Relaxed surfaces of LiOH (P4/nmm)

Miller indices refer to the conventional cell with roughly a = 3.5 Å, c = 4.3 Å. A slab's termination, or an adsorbate's site, needn't be the most stable one. Unless it was free, the lattice is the bulk crystal's, which may come from another functional.

A (001) slab (8 H, 8 Li and 8 O atoms), relaxed in r2SCAN:
24
Lattice="3.5102 0 0 0 3.5102 0 0 0 30.5127" pbc="T T F"
H 1.755 0 7.034
O 1.755 0 7.991
Li 0 0 8.833
Li 1.755 1.755 8.833
O 0 1.755 9.681
H 0 1.755 10.641
H 1.755 0 11.311
O 1.755 0 12.271
Li 0 0 13.117
Li 1.755 1.755 13.117
O 0 1.755 13.963
H 0 1.755 14.923
H 1.755 0 15.59
O 1.755 0 16.55
Li 0 0 17.396
Li 1.755 1.755 17.396
O 0 1.755 18.242
H 0 1.755 19.202
H 1.755 0 19.872
O 1.755 0 20.831
Li 0 0 21.68
Li 1.755 1.755 21.68
O 0 1.755 22.522
H 0 1.755 23.479
